Relaxed surfaces of RhPtSi2 (P21/m)

Miller indices refer to the conventional cell with roughly a = 5.4 Å, b = 3.5 Å, c = 6.1 Å, beta = 89.7°. A slab's termination, or an adsorbate's site, needn't be the most stable one. Unless it was free, the lattice is the bulk crystal's, which may come from another functional.

A (011) slab (6 Pt, 6 Rh and 12 Si atoms), relaxed in RPBE:
24
Lattice="5.4934 0 0 0.0489 7.0889 0 0 0 22.4817" pbc="T T F"
Si 3.692 0.853 7.49
Si 4.526 4.408 7.469
Rh 5.436 2.33 8.126
Pt 2.682 5.857 8.163
Pt 2.725 2.912 8.286
Rh 5.404 6.453 8.322
Si 1.605 0.849 9.073
Si 0.957 4.374 9.131
Si 4.544 2.709 10.284
Si 3.884 6.188 10.266
Rh 5.483 0.631 11.094
Pt 2.801 4.185 11.228
Pt 2.742 1.141 11.253
Rh 0.059 4.695 11.387
Si 0.998 2.617 12.197
Si 1.707 6.227 12.215
Si 4.586 0.953 13.351
Si 3.938 4.478 13.408
Pt 2.817 2.415 14.195
Rh 0.187 5.962 14.16
Pt 2.909 6.558 14.318
Rh 0.107 2.996 14.355
Si 1.016 0.918 15.012
Si 1.85 4.473 14.992

A (011) slab with H added as an adsorbate (1 H, 12 Pt, 12 Rh and 24 Si atoms), relaxed in RPBE with the first 24 atoms held:
49
Lattice="-5.4446 7.0889 0 -5.5423 -7.0889 0 0 0 22.4817" pbc="T T F"
Si -6.51 -2.681 6.219
Si -7.295 0.853 6.24
Si -1.802 0.853 6.24
Si -6.461 4.408 6.219
Rh -5.6 -4.759 6.876
Pt -8.353 -1.232 6.913
Pt -2.86 -1.232 6.913
Rh -5.551 2.33 6.876
Pt -8.262 2.912 7.036
Pt -2.768 2.912 7.036
Rh -5.632 -0.636 7.072
Rh -5.583 6.453 7.072
Si -9.382 0.849 7.823
Si -3.889 0.849 7.823
Si -4.586 -2.715 7.881
Si -4.537 4.374 7.881
Si -6.492 -4.38 9.034
Si -7.152 -0.901 9.016
Si -1.659 -0.901 9.016
Si -6.443 2.709 9.034
Rh -5.553 -6.458 9.844
Rh -5.504 0.631 9.844
Pt -8.235 -2.904 9.978
Pt -2.742 -2.904 9.978
Pt -8.244 1.131 10.006
Pt -2.753 1.135 10.005
Rh -5.486 -2.398 10.122
Rh -5.436 4.69 10.139
Si -4.539 -4.469 10.945
Si -4.497 2.618 10.95
Si -9.328 -0.868 10.963
Si -3.835 -0.87 10.958
Si -6.407 0.974 12.1
Si -0.897 0.992 12.107
Si -7.099 -2.574 12.168
Si -7.098 4.508 12.195
Rh -5.342 -1.101 12.889
Pt -8.189 2.437 12.883
Pt -2.69 2.449 12.931
Rh -5.313 5.989 12.894
Pt -2.632 -0.492 13.021
Rh -5.439 -4.049 13.077
Pt -8.139 -0.504 13.061
Rh -5.402 3.019 13.096
Si -4.481 0.923 13.747
Si -3.659 4.503 13.733
Si -9.975 0.969 13.767
Si -3.691 -2.593 13.93
H -3.297 -2.556 15.383

A (011) slab with S added as an adsorbate (12 Pt, 12 Rh, 1 S and 24 Si atoms), relaxed in RPBE with the first 24 atoms held:
49
Lattice="-5.4446 7.0889 0 -5.5423 -7.0889 0 0 0 22.4817" pbc="T T F"
Si -6.51 -2.681 6.219
Si -7.295 0.853 6.24
Si -1.802 0.853 6.24
Si -6.461 4.408 6.219
Rh -5.6 -4.759 6.876
Pt -8.353 -1.232 6.913
Pt -2.86 -1.232 6.913
Rh -5.551 2.33 6.876
Pt -8.262 2.912 7.036
Pt -2.768 2.912 7.036
Rh -5.632 -0.636 7.072
Rh -5.583 6.453 7.072
Si -9.382 0.849 7.823
Si -3.889 0.849 7.823
Si -4.586 -2.715 7.881
Si -4.537 4.374 7.881
Si -6.492 -4.38 9.034
Si -7.152 -0.901 9.016
Si -1.659 -0.901 9.016
Si -6.443 2.709 9.034
Rh -5.553 -6.458 9.844
Rh -5.504 0.631 9.844
Pt -8.235 -2.904 9.978
Pt -2.742 -2.904 9.978
Pt -8.246 1.135 9.995
Pt -2.752 1.149 9.991
Rh -5.481 -2.405 10.124
Rh -5.437 4.689 10.131
Si -4.504 2.617 10.946
Si -4.536 -4.469 10.955
Si -9.326 -0.868 10.955
Si -3.806 -0.871 10.973
Si -6.415 0.955 12.106
Si -0.921 0.958 12.119
Si -7.096 -2.605 12.158
Si -7.108 4.483 12.193
Rh -5.346 -1.121 12.854
Pt -8.193 2.418 12.879
Pt -2.685 2.427 12.949
Rh -5.304 5.964 12.883
Rh -5.438 -4.071 13.084
Pt -8.132 -0.541 13.056
Pt -2.63 -0.547 13.053
Rh -5.399 2.994 13.097
Si -9.964 0.94 13.724
Si -4.473 0.891 13.718
Si -3.657 4.476 13.727
Si -3.724 -2.613 14.036
S -3.09 -2.265 15.926

A (011) slab with S added as an adsorbate (12 Pt, 12 Rh, 1 S and 24 Si atoms), relaxed in RPBE with the first 24 atoms held:
49
Lattice="-5.4446 7.0889 0 -5.5423 -7.0889 0 0 0 22.4817" pbc="T T F"
Si -6.51 -2.681 6.219
Si -7.295 0.853 6.24
Si -1.802 0.853 6.24
Si -6.461 4.408 6.219
Rh -5.6 -4.759 6.876
Pt -8.353 -1.232 6.913
Pt -2.86 -1.232 6.913
Rh -5.551 2.33 6.876
Pt -8.262 2.912 7.036
Pt -2.768 2.912 7.036
Rh -5.632 -0.636 7.072
Rh -5.583 6.453 7.072
Si -9.382 0.849 7.823
Si -3.889 0.849 7.823
Si -4.586 -2.715 7.881
Si -4.537 4.374 7.881
Si -6.492 -4.38 9.034
Si -7.152 -0.901 9.016
Si -1.659 -0.901 9.016
Si -6.443 2.709 9.034
Rh -5.553 -6.458 9.844
Rh -5.504 0.631 9.844
Pt -8.235 -2.904 9.978
Pt -2.742 -2.904 9.978
Pt -8.244 1.141 9.998
Pt -2.752 1.141 10.014
Rh -5.432 4.696 10.131
Rh -5.489 -2.392 10.174
Si -4.486 2.623 10.941
Si -4.536 -4.48 10.956
Si -9.32 -0.865 10.966
Si -3.833 -0.868 10.969
Si -6.364 0.929 12.102
Si -0.903 0.935 12.107
Si -7.103 -2.661 12.165
Si -7.051 4.461 12.158
Rh -5.39 -1.168 12.929
Pt -8.165 2.389 12.918
Rh -5.298 5.937 12.906
Pt -2.638 -0.548 13.028
Pt -2.673 2.387 13
Rh -5.424 -4.132 13.117
Pt -8.123 -0.564 13.057
Rh -5.383 2.967 13.075
Si -3.669 -2.64 13.773
Si -9.955 0.889 13.761
Si -3.652 4.439 13.755
Si -4.435 0.909 13.9
S -5.451 -0.169 15.362
